Relaxed structures: Fm-3m Ca(111) on Pm-3m LaSn3(111)

3 cells of Ca(111) on 1 of LaSn3(111), with [11-2] along [10-1]; the film is strained by −0.6% and −0.6% in the plane and +0.2% along its normal. The learned potential PET-MAD placed the film on the substrate, for up to three pairs of terminations. DFT then relaxed up to 6 Å on each side of the interface, with the rest of the substrate held and the rest of the film rigid, and the same atoms of each slab alone.

The interface (12 Ca, 5 La and 15 Sn atoms), relaxed in r2SCAN+rVV10:
32
Lattice="6.7616 0 0 -3.3808 5.8557 0 0 0 38.4" pbc="T T F"
Sn 1.843 1.067 7.525
Sn 4.906 1.071 7.533
Sn 3.379 3.719 7.533
La -0.003 3.905 7.709
La 6.753 0 10.341
Sn 3.375 0.086 10.251
Sn 1.748 2.891 10.259
Sn 5 2.891 10.253
Sn 0 1.952 13.01
La 3.381 1.952 13.01
Sn -1.69 4.88 13.01
Sn 1.69 4.88 13.01
Sn 1.66 0.981 15.643
Sn 4.991 0.987 15.761
Sn 3.329 3.827 15.772
La -0.036 3.905 15.815
La 0.106 0.073 18.245
Sn 4.594 2.651 18.513
Sn 0.034 5.71 18.826
Sn 1.542 3.095 18.856
Ca -0.796 3.474 21.279
Ca 2.545 1.506 21.41
Ca 2.327 5.286 21.508
Ca 4.774 1.483 24.615
Ca -1.976 5.355 24.566
Ca 1.377 3.406 24.657
Ca 0.273 1.465 27.805
Ca 3.654 3.417 27.805
Ca 0.273 5.369 27.805
Ca 2.524 1.468 30.954
Ca -0.857 3.42 30.954
Ca 2.524 5.372 30.954

The slab of Pm-3m LaSn3(111) alone (5 La and 15 Sn atoms), relaxed in r2SCAN+rVV10:
20
Lattice="6.7616 0 0 -3.3808 5.8557 0 0 0 24" pbc="T T F"
Sn 1.843 1.067 6.514
Sn 4.906 1.071 6.522
Sn 3.379 3.719 6.522
La -0.003 3.905 6.698
Sn 3.375 0.086 9.24
Sn 1.748 2.891 9.248
Sn 5 2.891 9.242
La 6.753 0 9.33
Sn 0 1.952 11.999
La 3.381 1.952 11.999
Sn -1.69 4.88 11.999
Sn 1.69 4.88 11.999
La -0.001 3.906 14.721
Sn 1.727 1.003 14.791
Sn 5.029 1.002 14.776
Sn 3.378 3.861 14.79
La 6.731 0.019 17.343
Sn 3.358 0.19 17.503
Sn 1.838 2.846 17.529
Sn 4.896 2.854 17.502

The strained slab of Fm-3m Ca(111) alone (12 Ca atoms), relaxed in r2SCAN+rVV10:
12
Lattice="6.7616 0 0 -3.3808 5.8557 0 0 0 23.04" pbc="T T F"
Ca 2.539 1.489 6.785
Ca -0.842 3.441 6.782
Ca 2.539 5.394 6.782
Ca 4.79 1.491 9.913
Ca 1.408 3.442 9.914
Ca -1.973 5.392 9.913
Ca 0.284 1.484 13.109
Ca 3.665 3.436 13.109
Ca 0.284 5.388 13.109
Ca 2.534 1.487 16.258
Ca -0.847 3.439 16.258
Ca 2.534 5.391 16.258
